Relaxed point defects in TaPt3 (Pmmn)

Each is one defect in a periodic cell, named by the atoms that it adds and removes. Nearby atoms may have rearranged, and its site needn't be the most stable one. Unless it was free, the lattice is the bulk crystal's, which may come from another functional.

One interstitial H atom (HPt12Ta4), relaxed in r2SCAN with the lattice free:
17
Lattice="-4.6212 0 4.9178 9.2406 0 -0.0017 -23.1014 5.5582 0.0042" pbc="T T T"
Pt -17.385 4.185 0.722
Ta -3.513 1.419 0.769
Ta 1.107 1.393 0.768
Pt -12.756 4.185 0.764
Pt 3.392 0.039 1.647
Pt -10.469 2.773 1.649
Pt -1.201 0.013 1.657
Pt -5.822 2.799 1.658
H -18.237 4.185 2.511
Pt 1.094 0.013 3.261
Pt 5.749 0.047 3.277
Pt -12.766 2.799 3.263
Pt -8.112 2.765 3.28
Ta -15.064 4.185 4.136
Pt -5.826 1.398 4.166
Pt -1.206 1.414 4.165
Ta -19.726 4.185 4.191
